Relaxed structures from a DFT study of these cases:
- an O vacancy near the interface of amorphous HfO2 on amorphous In2O3
- an O vacancy with added 2 H near the interface of amorphous HfO2 on amorphous In2O3

They can include metastable forms and reference structures, such as a clean host or a free molecule. Learned potentials proposed many of the starting structures, and made any amorphous part.

A periodic cell (H2Hf40In52O157, charge +4), relaxed in r2SCAN:
251
Lattice="11 0 0 0 11 0 0 0 26.2338" pbc="T T T"
Hf 7.737 8.118 0.232
Hf 5.651 5.438 0.347
O 9.548 7.157 0.28
O 5.829 9.438 0.283
O 0.004 4.567 0.406
In 1.835 5.672 0.527
O 3.942 6.393 0.497
In 9.834 0.229 0.647
O 1.06 0.839 0.562
O 7.731 0.876 0.75
O 2.731 3.673 0.989
O 2.77 9.692 1.096
In 4.246 8.264 1.332
In 5.727 0.325 1.4
In 0.768 2.902 1.398
O 3.787 1.266 1.589
O 6.58 7.108 1.629
O 8.671 9.345 1.671
O 9.909 1.995 1.894
In 10.748 8.32 1.875
O 1.552 7.25 2.016
In 7.926 2.847 2.052
O 5.606 4.568 2.125
In 2.122 0.158 2.443
O 6.102 1.996 2.657
In 4.192 3.054 2.698
O 1.016 4.773 2.908
O 0.198 10.19 3.043
O 8.245 4.667 3.156
O 1.375 1.96 3.293
O 4.277 7.49 3.334
In 7.483 9.183 3.327
O 5.62 10.174 3.266
In 6.47 5.95 3.452
In 10.16 5.364 3.619
In 2.38 6.422 3.718
O 10.096 7.495 3.776
In 10.305 1.44 3.916
O 8.264 1.942 4.097
O 3.509 4.511 4.177
O 7.166 7.578 4.503
O 2.658 10.546 4.509
In 6.337 0.938 4.568
In 1.585 3.602 4.649
O 4.322 1.978 4.653
O 10.435 3.441 4.803
In 4.228 9.047 4.781
In 0.765 9.543 4.987
O 7.86 10.383 4.98
O 2.231 8.015 5.234
In 8.263 3.628 5.393
O 6.391 5.021 5.407
O 1.289 5.572 5.574
In 8.952 7.563 5.645
O 10.727 0.465 5.693
O 9.211 5.531 5.686
In 4.805 3.69 5.8
In 3.169 0.858 6.131
O 6.693 2.408 6.203
O 5.07 10.69 6.195
O 1.834 2.605 6.484
O 10.387 8.909 6.526
O 4.6 7.887 6.567
In 8.985 10.597 6.652
In 2.67 6.66 6.869
In 10.754 4.941 6.961
In 6.026 6.352 7.08
O 4.19 5.168 7.25
O 7.566 7.899 7.207
In 0.301 1.615 7.513
O 4.199 2.315 7.457
O 9.664 3.132 7.464
O 1.852 10.914 7.654
In 5.707 9.351 7.798
In 5.992 1.37 7.851
O 7.383 10.774 8.083
O 1.561 5.099 8.166
O 10.132 6.49 8.308
O 10.076 0.16 8.408
In 2.918 3.599 8.453
In 0.32 9.362 8.548
O 7.288 5.214 8.589
O 1.826 7.767 8.563
O 4.684 0.004 9.078
In 8.282 7.177 9.064
O 5.794 7.716 9.079
H 2.54 8.043 9.164
In 8.642 3.475 9.305
O 1.466 2.193 9.388
In 2.655 0.413 9.637
O 6.615 2.453 9.562
O 9.537 8.876 9.696
In 0.579 5.941 9.759
In 8.585 10.835 9.975
O 4.022 4.114 10.141
O 10.31 4.342 10.133
In 6.002 4.557 10.107
O 1.373 9.949 10.373
O 9.251 1.823 10.657
In 5.555 0.959 10.857
O 6.658 10.139 10.909
In 0.282 2.785 11.107
In 5.645 8.128 11.094
O 7.772 7.349 11.157
O 3.42 7.527 11.278
O 7.693 4.34 11.368
O 0.305 7.132 11.412
O 3.576 1.193 11.457
O 1.564 4.743 11.539
O 5.568 6.01 11.649
In 3.529 5.44 11.701
In 9.536 8.267 11.815
In 1.787 8.612 11.895
O 9.021 10.319 12.044
In 8.262 2.68 12.444
O 6.619 1.388 12.565
O 0.919 1.538 12.78
In 7.411 5.92 12.786
O 10.209 3.625 12.914
In 0.006 5.509 12.885
H 3.777 9.91 12.974
In 3.011 2.361 13.12
O 5.723 8.902 13.13
In 7.193 10.441 13.169
O 4.19 4.14 13.333
O 0.159 8.969 13.265
O 9.288 6.779 13.403
O 3.127 9.364 13.445
In 10.421 10.923 13.411
O 9.207 1.565 14.018
O 1.605 3.816 14.235
O 7.236 3.71 14.276
O 6.035 6.294 14.515
O 3.705 1.069 14.647
Hf 0.098 2.577 14.62
O 8.87 9.411 14.638
O 0.673 6.358 14.683
Hf 4.85 8.173 14.785
Hf 5.401 4.271 14.98
In 2.283 10.55 15.03
Hf 10.45 8.047 15.13
O 6.933 0.361 15.151
O 0.455 0.496 15.168
Hf 2.24 5.34 15.54
Hf 7.989 2.215 15.638
O 1.307 8.767 15.597
O 9.714 3.606 15.677
O 3.409 7.007 15.803
O 6.448 8.553 15.825
O 3.605 3.87 15.992
O 4.01 9.678 16.029
Hf 5.03 0.642 16.231
O 9.136 6.479 16.199
O 5.947 2.574 16.283
Hf 8.145 10.062 16.5
O 9.176 0.837 16.595
O 0.947 2.386 16.61
Hf 7.21 6.856 16.62
O 5.835 5.285 16.768
O 10.096 9.284 16.882
Hf 9.42 4.705 17.318
O 1.655 5.011 17.332
Hf 2.338 8.429 17.29
Hf 0.121 0.734 17.448
O 8.096 3.188 17.52
O 6.313 10.719 17.512
O 3.706 1.141 17.627
Hf 2.618 3.031 17.71
O 1.627 10.346 17.69
O 7.898 8.342 17.797
O 0.733 7.445 18.027
Hf 6.336 3.941 18.131
O 7.726 5.596 18.315
O 4.462 3.413 18.563
O 10.63 4.446 18.8
O 8.563 10.347 18.801
Hf 10.02 8.591 18.871
O 1.529 1.585 18.959
O 10.105 1.57 19.036
O 3.21 9.011 19.062
Hf 6.637 9.633 19.15
O 5.872 7.782 19.263
Hf 2.981 0.081 19.386
Hf 1.228 5.812 19.379
O 3.154 6.315 19.431
O 2.167 3.864 19.597
O 9.04 7.253 19.94
O 4.99 10.586 19.962
O 6.157 4.459 20.137
Hf 0.264 2.906 20.152
O 10.611 9.938 20.208
Hf 7.166 6.405 20.298
Hf 8.968 0.594 20.43
Hf 4.047 7.679 20.444
O 0.48 7.44 20.535
O 7.226 1.786 20.569
Hf 4.147 3.6 20.551
O 3.734 1.638 20.741
O 7.258 10.213 21.045
O 0.339 4.896 21.159
O 1.999 10.704 21.193
O 8.49 5.101 21.27
O 9.611 2.467 21.352
O 5.483 6.728 21.478
Hf 5.679 0.726 21.569
Hf 0.892 9.074 21.726
Hf 7.488 3.471 21.849
O 3.242 4.704 21.938
Hf 9.931 6.508 21.854
O 1.143 2.441 21.964
O 7.822 7.54 22.039
O 2.79 8.046 21.969
O 5.406 2.805 22.163
O 9.366 0.1 22.363
O 10.039 8.506 22.614
O 4.279 10.909 22.738
Hf 2.505 1.043 22.826
Hf 8.088 9.542 22.901
Hf 1.363 4.419 23.004
O 6.464 4.811 23.127
O 0.729 6.465 23.117
Hf 10.253 1.759 23.308
Hf 6.452 6.828 23.407
O 6.812 0.33 23.485
O 8.242 2.8 23.544
Hf 4.461 4.389 23.614
O 6.18 8.854 23.625
O 0.842 0.578 23.819
O 3.016 2.814 23.79
O 1.185 9.031 23.8
O 9.316 6.249 23.906
O 4.546 6.438 23.918
O 10.804 3.632 23.987
Hf 2.628 7.303 23.973
O 2.523 5.212 24.487
Hf 5.037 10.29 24.55
Hf 10.493 7.867 24.689
O 8.602 8.987 24.796
O 3.159 0.435 24.861
O 3.534 8.901 24.916
O 9.366 1.1 25.023
Hf 7.442 1.769 25.117
In 9.43 4.704 25.317
O 6.915 6.543 25.395
O 5.027 3.86 25.488
Hf 1.782 10.109 25.542
O 5.507 1.102 25.583
O 1.289 7.333 25.57
In 3.569 2.24 25.874
O 7.835 3.611 26.207
O 10.888 9.492 26.228

A periodic cell (H2Hf40In52O157, charge +4), relaxed in r2SCAN:
251
Lattice="11 0 0 0 11 0 0 0 26.2338" pbc="T T T"
O 10.891 9.489 0
Hf 7.736 8.121 0.235
Hf 5.647 5.435 0.328
O 9.545 7.157 0.289
O 5.825 9.443 0.283
O 10.985 4.568 0.422
In 1.83 5.662 0.545
O 3.933 6.384 0.487
In 9.829 0.223 0.644
O 1.063 0.836 0.559
O 7.727 0.875 0.745
O 2.721 3.665 0.99
O 2.772 9.685 1.102
In 4.244 8.25 1.317
In 5.723 0.322 1.398
In 0.762 2.894 1.393
O 3.785 1.264 1.589
O 6.553 7.118 1.605
O 8.681 9.358 1.665
O 9.911 1.987 1.894
In 10.772 8.322 1.874
In 7.924 2.846 2.022
O 1.578 7.245 2.035
O 5.599 4.581 2.114
In 2.126 0.16 2.44
O 6.101 2.004 2.638
In 4.196 3.063 2.683
O 1.006 4.763 2.906
O 0.219 10.182 3.056
O 8.212 4.672 3.153
O 1.369 1.957 3.299
O 4.312 7.461 3.333
In 7.531 9.232 3.344
O 5.642 10.184 3.285
In 6.381 6.022 3.438
In 10.146 5.364 3.571
O 10.101 7.479 3.745
In 2.38 6.425 3.752
In 10.304 1.447 3.929
O 8.267 1.95 4.06
O 3.505 4.521 4.162
O 7.196 7.605 4.481
O 2.708 10.551 4.495
In 6.351 0.966 4.557
O 4.339 2.012 4.638
In 1.588 3.603 4.644
O 10.433 3.447 4.835
In 4.255 9.045 4.76
In 0.808 9.563 5.001
O 7.893 10.424 5
O 2.263 8.029 5.242
In 8.203 3.696 5.27
O 6.344 5.089 5.382
O 1.318 5.581 5.581
In 8.982 7.553 5.626
O 10.761 0.469 5.698
O 9.204 5.525 5.656
In 4.782 3.741 5.795
In 3.213 0.881 6.101
O 6.703 2.486 6.154
O 5.139 10.776 6.219
O 1.863 2.587 6.47
O 10.417 8.889 6.501
O 4.644 7.955 6.554
In 9.047 10.574 6.667
In 10.761 4.875 6.9
In 2.613 6.725 6.954
In 6.017 6.391 7.073
O 7.591 7.94 7.179
O 4.175 5.225 7.281
O 4.244 2.352 7.439
In 0.351 1.593 7.531
O 9.768 3.094 7.57
O 1.915 10.888 7.601
In 5.803 9.385 7.74
In 6.058 1.42 7.798
O 7.449 10.826 8.088
O 1.515 4.993 8.174
O 10.069 6.4 8.241
O 10.183 0.091 8.422
In 2.945 3.594 8.45
O 7.296 5.237 8.578
O 1.787 7.671 8.648
In 0.429 9.271 8.553
In 8.305 7.188 9.028
O 5.839 7.764 9.046
O 4.731 0.096 9.11
In 8.732 3.552 9.348
O 1.554 2.148 9.432
O 6.694 2.488 9.524
In 2.693 0.346 9.551
In 0.578 6.051 9.668
O 9.603 8.836 9.693
H 3.014 7.571 9.99
In 8.706 10.847 9.974
In 6.037 4.567 10.087
O 4.091 3.961 10.17
O 10.346 4.452 10.287
O 1.418 9.991 10.426
O 9.309 1.865 10.669
In 5.701 1.001 10.789
O 3.363 7.504 10.92
O 6.745 10.166 10.861
In 5.784 8.188 11.042
In 0.335 2.802 11.127
O 7.824 7.326 11.124
O 7.663 4.365 11.416
O 0.389 7.128 11.438
O 3.658 1.068 11.62
O 1.637 4.691 11.611
O 5.517 6.075 11.603
In 3.565 5.35 11.657
In 9.594 8.261 11.801
In 1.839 8.637 11.93
O 9.065 10.316 12.037
H 3.649 0.278 12.191
O 6.66 1.382 12.544
In 8.291 2.706 12.472
O 0.992 1.581 12.81
In 7.392 5.984 12.789
In 0.021 5.502 12.859
O 10.22 3.622 12.953
O 5.9 8.771 13.073
In 7.212 10.423 13.166
In 2.947 2.463 13.298
O 4.234 4.118 13.314
O 0.185 8.97 13.294
O 9.304 6.796 13.391
O 3.224 9.082 13.421
In 10.353 10.869 13.538
O 9.213 1.562 14.041
O 7.235 3.649 14.308
O 1.57 3.851 14.293
O 6.047 6.251 14.496
O 3.691 1 14.596
Hf 0.08 2.569 14.649
O 8.877 9.436 14.619
O 0.656 6.337 14.701
Hf 4.772 8.207 14.688
In 2.295 10.392 14.782
Hf 5.415 4.248 14.991
O 6.917 0.352 15.141
Hf 10.429 7.999 15.139
O 0.534 0.481 15.175
Hf 2.241 5.369 15.577
O 1.264 8.76 15.647
Hf 7.97 2.183 15.674
O 9.688 3.587 15.71
O 6.423 8.561 15.748
O 3.44 6.998 15.79
O 3.585 3.84 15.956
O 3.963 9.671 16.016
Hf 4.984 0.61 16.227
O 9.081 6.463 16.181
O 5.923 2.548 16.304
Hf 8.107 10.024 16.499
O 9.189 0.789 16.588
O 0.927 2.401 16.623
Hf 7.145 6.86 16.573
O 5.802 5.269 16.766
O 10.029 9.181 16.878
Hf 9.376 4.707 17.331
Hf 2.334 8.47 17.307
Hf 0.133 0.736 17.45
O 1.694 5.013 17.37
O 6.289 10.71 17.5
O 3.668 1.119 17.618
O 8.074 3.165 17.551
Hf 2.603 3.024 17.718
O 7.798 8.327 17.784
O 1.543 10.299 17.822
O 0.753 7.432 18.048
Hf 6.312 3.928 18.138
O 7.684 5.591 18.307
O 4.44 3.396 18.569
O 10.62 4.449 18.789
O 8.552 10.317 18.797
Hf 10.034 8.584 18.889
O 1.523 1.593 18.962
O 10.1 1.553 19.035
O 3.243 8.999 19.084
Hf 6.614 9.634 19.151
O 5.849 7.795 19.322
Hf 2.966 0.075 19.407
Hf 1.226 5.808 19.39
O 3.16 6.274 19.485
O 2.15 3.854 19.615
O 9.041 7.234 19.921
O 4.986 10.637 19.946
O 6.14 4.451 20.139
Hf 0.247 2.906 20.151
O 10.575 9.929 20.248
Hf 7.155 6.4 20.285
Hf 8.96 0.576 20.429
O 0.474 7.444 20.548
Hf 4.038 7.654 20.479
O 7.219 1.782 20.572
Hf 4.123 3.606 20.558
O 3.7 1.645 20.768
O 7.243 10.211 21.047
O 0.32 4.895 21.165
O 1.984 10.693 21.201
O 9.599 2.46 21.348
O 8.474 5.099 21.272
O 5.478 6.686 21.497
Hf 5.667 0.734 21.568
Hf 0.88 9.069 21.749
Hf 7.479 3.466 21.848
Hf 9.919 6.504 21.857
O 1.122 2.437 21.97
O 3.226 4.702 21.953
O 7.817 7.542 22.026
O 2.781 8.039 21.999
O 5.394 2.806 22.164
O 9.347 0.1 22.369
O 10.029 8.5 22.628
O 4.273 10.897 22.734
Hf 2.502 1.042 22.823
Hf 8.078 9.536 22.901
Hf 1.351 4.416 23.012
O 0.713 6.457 23.133
O 6.465 4.792 23.152
Hf 10.249 1.753 23.302
Hf 6.461 6.812 23.405
O 6.804 0.321 23.491
O 8.239 2.787 23.538
Hf 4.456 4.382 23.619
O 6.175 8.84 23.627
O 0.836 0.564 23.812
O 3.005 2.808 23.794
O 1.177 9.017 23.82
O 9.295 6.245 23.905
O 4.553 6.426 23.94
O 10.796 3.624 23.998
Hf 2.626 7.29 23.995
O 2.515 5.203 24.495
Hf 5.034 10.283 24.547
Hf 10.486 7.857 24.696
O 8.598 8.987 24.8
O 3.156 0.427 24.856
O 3.531 8.892 24.929
O 9.365 1.096 25.023
Hf 7.437 1.756 25.107
In 9.423 4.699 25.314
O 6.926 6.541 25.395
O 5.015 3.847 25.492
Hf 1.782 10.106 25.544
O 5.501 1.096 25.581
O 1.279 7.319 25.587
In 3.562 2.232 25.872
O 7.824 3.61 26.196

A periodic cell (H2Hf40In52O157, charge +4), relaxed in HSE06:
251
Lattice="11 0 0 0 11 0 0 0 26.2338" pbc="T T T"
O 10.879 9.496 0.009
O 9.539 7.176 0.312
Hf 7.731 8.104 0.259
O 5.782 9.433 0.316
O 0 4.534 0.407
Hf 5.61 5.476 0.365
In 1.804 5.656 0.548
O 3.899 6.411 0.508
O 1.041 0.855 0.564
In 9.828 0.225 0.651
O 7.734 0.851 0.75
O 2.719 3.663 0.99
O 2.717 9.725 1.09
In 4.16 8.291 1.306
In 5.724 0.331 1.409
In 0.764 2.887 1.4
O 3.787 1.278 1.604
O 6.585 7.062 1.623
O 8.646 9.338 1.702
O 9.91 1.967 1.914
In 10.741 8.327 1.892
In 7.944 2.831 2.045
O 1.526 7.237 2.015
O 5.595 4.588 2.137
In 2.106 0.174 2.448
O 6.116 2.009 2.643
In 4.204 3.068 2.697
O 1.013 4.779 2.914
O 8.279 4.649 3.144
O 0.216 10.17 3.06
O 1.36 1.969 3.298
O 4.21 7.587 3.304
O 5.633 10.225 3.295
In 6.556 5.93 3.435
In 7.472 9.229 3.359
In 10.174 5.364 3.627
In 2.375 6.451 3.716
O 10.103 7.472 3.778
In 10.303 1.474 3.941
O 8.267 1.971 4.106
O 3.497 4.53 4.167
O 7.204 7.58 4.471
O 2.653 10.58 4.527
In 6.34 0.978 4.569
In 1.592 3.62 4.644
O 4.341 2.022 4.653
O 10.445 3.456 4.819
In 4.207 9.086 4.777
In 0.771 9.571 5.003
O 7.85 10.421 5.001
O 2.217 8.032 5.238
In 8.266 3.646 5.394
O 6.398 5.049 5.4
O 1.297 5.581 5.581
In 8.966 7.559 5.634
O 10.713 0.476 5.697
O 9.219 5.532 5.689
In 4.806 3.737 5.787
In 3.179 0.9 6.13
O 6.7 2.44 6.2
O 5.061 10.74 6.207
O 1.829 2.612 6.471
O 4.615 7.938 6.544
O 10.38 8.924 6.518
In 8.984 10.601 6.66
In 2.666 6.685 6.859
In 10.766 4.947 6.957
In 6.021 6.393 7.068
O 4.192 5.223 7.22
O 7.583 7.886 7.195
O 4.208 2.374 7.44
In 0.309 1.622 7.513
O 9.696 3.15 7.492
O 1.857 10.954 7.657
In 5.992 1.405 7.837
In 5.692 9.4 7.792
O 7.379 10.8 8.079
O 1.565 5.112 8.174
O 10.131 6.462 8.322
O 10.078 0.169 8.404
In 2.919 3.62 8.451
O 1.818 7.798 8.519
In 0.326 9.39 8.548
O 7.284 5.239 8.597
In 8.297 7.185 9.045
O 4.683 0.06 9.065
O 5.777 7.775 9.057
H 2.521 8.078 9.121
In 8.652 3.482 9.311
O 1.472 2.211 9.392
O 6.623 2.475 9.546
In 2.661 0.439 9.637
O 9.547 8.892 9.687
In 0.566 5.917 9.766
In 8.584 10.839 9.976
O 4.037 4.155 10.11
In 6.016 4.568 10.101
O 10.302 4.334 10.172
O 1.421 9.938 10.347
O 9.243 1.825 10.657
In 5.562 0.985 10.839
O 6.648 10.162 10.894
In 0.28 2.776 11.117
O 7.78 7.365 11.126
In 5.644 8.132 11.071
O 3.419 7.516 11.3
O 3.593 1.23 11.44
O 7.68 4.341 11.389
O 0.299 7.134 11.394
O 1.568 4.76 11.54
O 5.573 6.025 11.622
In 3.537 5.437 11.689
In 9.542 8.27 11.799
In 1.785 8.604 11.873
O 9.008 10.306 12.05
In 8.27 2.686 12.449
O 6.633 1.394 12.538
O 0.927 1.548 12.778
In 7.41 5.95 12.751
O 10.214 3.631 12.923
In 0.007 5.51 12.873
H 3.794 9.874 12.957
In 3.014 2.352 13.121
O 5.722 8.902 13.108
In 7.166 10.453 13.137
O 0.169 8.967 13.25
O 4.19 4.13 13.316
O 9.287 6.777 13.374
O 3.128 9.35 13.421
In 10.366 10.88 13.477
O 9.215 1.563 14.015
O 1.616 3.811 14.237
O 7.236 3.664 14.288
O 6.047 6.272 14.483
O 3.704 1.052 14.636
Hf 0.108 2.57 14.604
O 8.901 9.409 14.635
O 0.673 6.343 14.671
Hf 4.854 8.159 14.767
Hf 5.411 4.255 14.959
In 2.29 10.529 14.989
O 6.938 0.338 15.136
Hf 10.456 8.025 15.125
O 0.478 0.49 15.162
Hf 2.246 5.332 15.534
Hf 7.992 2.192 15.641
O 1.304 8.769 15.598
O 9.714 3.572 15.69
O 3.415 6.999 15.772
O 6.457 8.525 15.796
O 3.618 3.871 15.984
O 4.005 9.664 16.008
Hf 5.028 0.626 16.227
O 9.134 6.447 16.195
O 5.947 2.551 16.283
Hf 8.148 10.035 16.497
O 9.189 0.803 16.589
O 0.96 2.385 16.6
Hf 7.215 6.837 16.61
O 5.85 5.266 16.742
O 10.072 9.208 16.882
Hf 9.413 4.68 17.318
O 1.678 5.005 17.331
Hf 2.331 8.443 17.295
Hf 0.135 0.748 17.445
O 8.086 3.169 17.522
O 6.318 10.698 17.497
O 3.7 1.12 17.616
Hf 2.626 3.03 17.703
O 1.598 10.329 17.724
O 7.863 8.324 17.796
O 0.747 7.436 18.036
Hf 6.329 3.93 18.119
O 7.717 5.579 18.309
O 4.465 3.387 18.568
O 10.639 4.432 18.786
O 8.565 10.32 18.801
O 1.541 1.589 18.949
Hf 10.019 8.572 18.888
O 10.118 1.549 19.038
O 3.233 9.011 19.054
Hf 6.634 9.626 19.148
O 5.867 7.785 19.302
Hf 2.983 0.078 19.394
Hf 1.23 5.801 19.375
O 3.148 6.318 19.446
O 2.174 3.859 19.593
O 9.02 7.245 19.949
O 4.999 10.598 19.96
O 6.154 4.446 20.13
Hf 0.271 2.897 20.151
O 10.595 9.921 20.229
Hf 7.157 6.392 20.309
Hf 8.979 0.569 20.436
O 0.455 7.434 20.531
Hf 4.039 7.676 20.458
O 7.238 1.77 20.595
Hf 4.15 3.586 20.555
O 3.727 1.626 20.757
O 7.261 10.2 21.046
O 0.335 4.879 21.148
O 1.994 10.687 21.195
O 8.481 5.088 21.28
O 9.633 2.43 21.352
O 5.47 6.712 21.486
Hf 5.689 0.713 21.576
Hf 0.878 9.059 21.74
Hf 7.473 3.464 21.861
O 3.244 4.683 21.939
Hf 9.925 6.495 21.865
O 1.154 2.433 21.962
O 2.774 8.046 21.976
O 7.813 7.515 22.062
O 5.407 2.794 22.157
O 9.362 0.076 22.372
O 10.027 8.481 22.63
O 4.282 10.906 22.746
Hf 2.522 1.045 22.817
Hf 8.077 9.526 22.911
Hf 1.365 4.408 22.992
O 6.447 4.804 23.132
O 0.743 6.452 23.085
Hf 10.257 1.735 23.303
Hf 6.42 6.826 23.415
O 6.808 0.311 23.493
O 8.246 2.775 23.54
Hf 4.446 4.386 23.629
O 6.162 8.851 23.627
O 0.857 0.562 23.811
O 3.025 2.806 23.796
O 1.156 9.01 23.821
O 9.35 6.217 23.935
O 4.522 6.434 23.932
O 10.813 3.603 23.978
Hf 2.597 7.291 23.986
O 2.516 5.197 24.473
Hf 5.022 10.283 24.563
Hf 10.472 7.856 24.713
O 8.58 8.962 24.805
O 3.165 0.449 24.868
O 3.497 8.911 24.928
O 9.374 1.076 25.021
Hf 7.453 1.742 25.121
In 9.45 4.646 25.299
O 6.887 6.55 25.398
O 5.023 3.873 25.505
Hf 1.754 10.148 25.525
O 5.513 1.092 25.594
O 1.253 7.276 25.566
In 3.585 2.246 25.883
O 7.883 3.559 26.204

A periodic cell (H2Hf40In52O157, charge +4), relaxed in HSE06:
251
Lattice="11 0 0 0 11 0 0 0 26.2338" pbc="T T T"
O 10.882 9.485 0.018
Hf 5.629 5.452 0.341
O 9.54 7.171 0.32
Hf 7.736 8.103 0.261
O 5.781 9.432 0.319
O 10.99 4.522 0.403
In 1.811 5.628 0.542
O 3.908 6.38 0.475
O 1.041 0.842 0.57
In 9.818 0.214 0.652
O 7.723 0.854 0.749
O 2.71 3.643 0.996
O 2.719 9.702 1.103
In 4.157 8.255 1.267
In 5.716 0.318 1.413
In 0.751 2.877 1.411
O 3.781 1.264 1.606
O 6.567 7.059 1.585
O 8.663 9.359 1.69
O 9.905 1.954 1.922
In 10.781 8.313 1.888
In 7.932 2.828 2.021
O 1.565 7.203 2.022
O 5.582 4.593 2.127
In 2.109 0.166 2.45
O 6.106 2.006 2.628
In 4.201 3.071 2.684
O 0.98 4.734 2.905
O 8.226 4.662 3.15
O 0.262 10.13 3.077
O 1.344 1.947 3.315
O 4.274 7.508 3.275
O 5.656 10.226 3.329
In 6.437 6.025 3.418
In 7.542 9.296 3.38
In 10.152 5.359 3.591
In 2.377 6.425 3.74
O 10.123 7.45 3.745
In 10.287 1.482 3.967
O 8.257 1.978 4.067
O 3.471 4.542 4.153
O 7.254 7.618 4.433
O 2.732 10.564 4.523
In 6.348 1.014 4.573
O 4.344 2.072 4.636
In 1.578 3.607 4.643
In 4.243 9.047 4.706
O 10.422 3.458 4.86
In 0.836 9.58 5.024
O 7.902 10.468 5.028
In 8.177 3.736 5.245
O 2.27 8.014 5.241
O 6.325 5.152 5.369
O 1.276 5.579 5.572
In 9.005 7.556 5.61
O 10.759 0.471 5.702
O 9.195 5.529 5.668
In 4.77 3.811 5.783
In 3.244 0.925 6.106
O 6.701 2.561 6.145
O 5.196 10.933 6.272
O 1.861 2.585 6.453
O 4.734 8.084 6.49
O 10.43 8.896 6.491
In 9.065 10.572 6.684
In 10.743 4.863 6.908
In 2.543 6.714 6.943
In 6.003 6.466 7.057
O 4.157 5.329 7.234
O 7.627 7.958 7.167
O 4.259 2.453 7.421
In 0.374 1.588 7.534
O 9.812 3.088 7.615
O 1.942 10.924 7.602
In 5.847 9.457 7.706
In 6.061 1.476 7.772
O 7.476 10.878 8.095
O 1.51 4.996 8.171
O 10.073 6.38 8.258
O 10.209 0.087 8.429
In 2.941 3.617 8.458
O 7.284 5.286 8.572
O 1.76 7.671 8.629
In 0.439 9.286 8.573
In 8.324 7.2 9.006
O 5.829 7.844 9.011
O 4.736 0.182 9.098
O 1.577 2.164 9.437
In 8.747 3.541 9.358
O 6.714 2.527 9.502
In 2.709 0.368 9.551
In 0.576 6.04 9.677
O 9.609 8.854 9.699
H 3 7.564 9.996
In 8.72 10.854 9.987
O 4.111 4.016 10.137
In 6.058 4.597 10.074
O 10.349 4.442 10.299
O 1.462 9.991 10.408
O 9.315 1.863 10.68
In 5.719 1.04 10.758
O 6.739 10.197 10.843
O 3.336 7.498 10.923
In 5.8 8.204 11.007
In 0.355 2.813 11.131
O 7.827 7.343 11.096
O 7.652 4.37 11.432
O 0.372 7.142 11.425
O 3.696 1.083 11.616
O 1.64 4.747 11.588
In 3.577 5.358 11.644
O 5.519 6.101 11.575
In 9.589 8.265 11.8
In 1.821 8.644 11.921
O 9.033 10.3 12.07
H 3.689 0.294 12.18
O 6.669 1.405 12.513
In 8.305 2.716 12.476
O 1.059 1.659 12.792
In 0.027 5.512 12.848
In 7.392 6.009 12.755
O 10.224 3.638 12.958
O 5.874 8.783 13.037
In 7.151 10.445 13.122
In 2.977 2.461 13.308
O 4.243 4.117 13.296
O 0.173 8.963 13.295
O 9.302 6.785 13.367
O 3.202 9.083 13.408
In 10.243 10.786 13.662
O 9.228 1.564 14.033
O 7.242 3.6 14.321
O 1.588 3.865 14.292
O 6.079 6.223 14.469
O 3.696 0.983 14.596
Hf 0.103 2.567 14.612
O 8.875 9.376 14.647
O 0.655 6.319 14.7
Hf 4.757 8.208 14.665
In 2.29 10.383 14.76
Hf 5.431 4.23 14.971
O 6.925 0.323 15.123
O 0.547 0.48 15.14
Hf 10.428 7.954 15.152
Hf 2.249 5.358 15.573
Hf 7.981 2.156 15.676
O 9.699 3.542 15.726
O 3.448 6.987 15.745
O 6.41 8.534 15.713
O 1.25 8.766 15.651
O 3.601 3.836 15.946
O 3.948 9.658 16.003
Hf 4.984 0.599 16.228
O 9.076 6.423 16.176
O 5.926 2.523 16.303
Hf 7.138 6.835 16.544
Hf 8.096 9.982 16.507
O 9.204 0.739 16.576
O 0.955 2.389 16.599
O 5.809 5.247 16.743
O 9.997 9.09 16.899
Hf 9.369 4.678 17.328
Hf 2.327 8.492 17.305
Hf 0.142 0.755 17.446
O 1.722 5.001 17.374
O 8.066 3.141 17.55
O 6.295 10.698 17.493
O 3.664 1.097 17.616
Hf 2.613 3.019 17.712
O 7.719 8.304 17.771
O 1.513 10.291 17.843
Hf 6.309 3.914 18.127
O 0.778 7.419 18.054
O 7.672 5.571 18.298
O 4.444 3.373 18.573
O 10.63 4.434 18.775
O 8.556 10.273 18.806
Hf 10.061 8.563 18.921
O 10.106 1.533 19.035
O 1.529 1.595 18.953
O 3.248 8.999 19.081
Hf 6.609 9.624 19.154
Hf 2.966 0.072 19.419
Hf 1.234 5.792 19.384
O 5.84 7.8 19.372
O 3.158 6.27 19.507
O 2.156 3.844 19.613
O 9.022 7.231 19.924
O 4.989 10.636 19.951
O 6.141 4.433 20.132
Hf 0.251 2.896 20.151
Hf 7.149 6.386 20.291
O 10.573 9.922 20.276
Hf 8.967 0.55 20.437
O 0.448 7.444 20.538
Hf 4.031 7.652 20.494
O 7.228 1.765 20.599
Hf 4.127 3.593 20.56
O 3.698 1.632 20.779
O 7.243 10.2 21.052
O 0.316 4.879 21.152
O 1.984 10.678 21.21
O 9.618 2.422 21.349
O 8.466 5.088 21.281
O 5.465 6.66 21.501
Hf 5.675 0.719 21.576
Hf 0.873 9.056 21.769
Hf 7.463 3.459 21.862
Hf 9.914 6.493 21.868
O 1.132 2.428 21.968
O 3.225 4.675 21.957
O 7.809 7.516 22.048
O 2.767 8.042 22.009
O 5.394 2.795 22.16
O 9.338 0.076 22.38
O 10.02 8.475 22.643
O 4.275 10.897 22.748
Hf 2.512 1.042 22.821
Hf 8.066 9.518 22.913
Hf 1.351 4.404 22.998
O 0.733 6.448 23.095
O 6.45 4.782 23.159
Hf 10.248 1.729 23.302
Hf 6.425 6.808 23.407
O 6.798 0.301 23.506
O 8.237 2.761 23.538
Hf 4.441 4.373 23.632
O 6.156 8.836 23.627
O 0.846 0.549 23.81
O 3.011 2.797 23.805
O 1.153 8.999 23.843
O 9.338 6.213 23.931
O 4.525 6.418 23.941
O 10.797 3.599 23.979
Hf 2.597 7.277 24.006
O 2.505 5.185 24.484
Hf 5.02 10.275 24.562
Hf 10.469 7.846 24.719
O 8.58 8.96 24.808
O 3.158 0.435 24.867
O 3.499 8.894 24.949
O 9.368 1.077 25.029
Hf 7.441 1.731 25.114
In 9.44 4.642 25.297
O 6.904 6.545 25.387
O 5.013 3.846 25.503
Hf 1.753 10.138 25.538
O 5.502 1.081 25.596
O 1.247 7.263 25.582
In 3.575 2.23 25.885
O 7.859 3.57 26.199
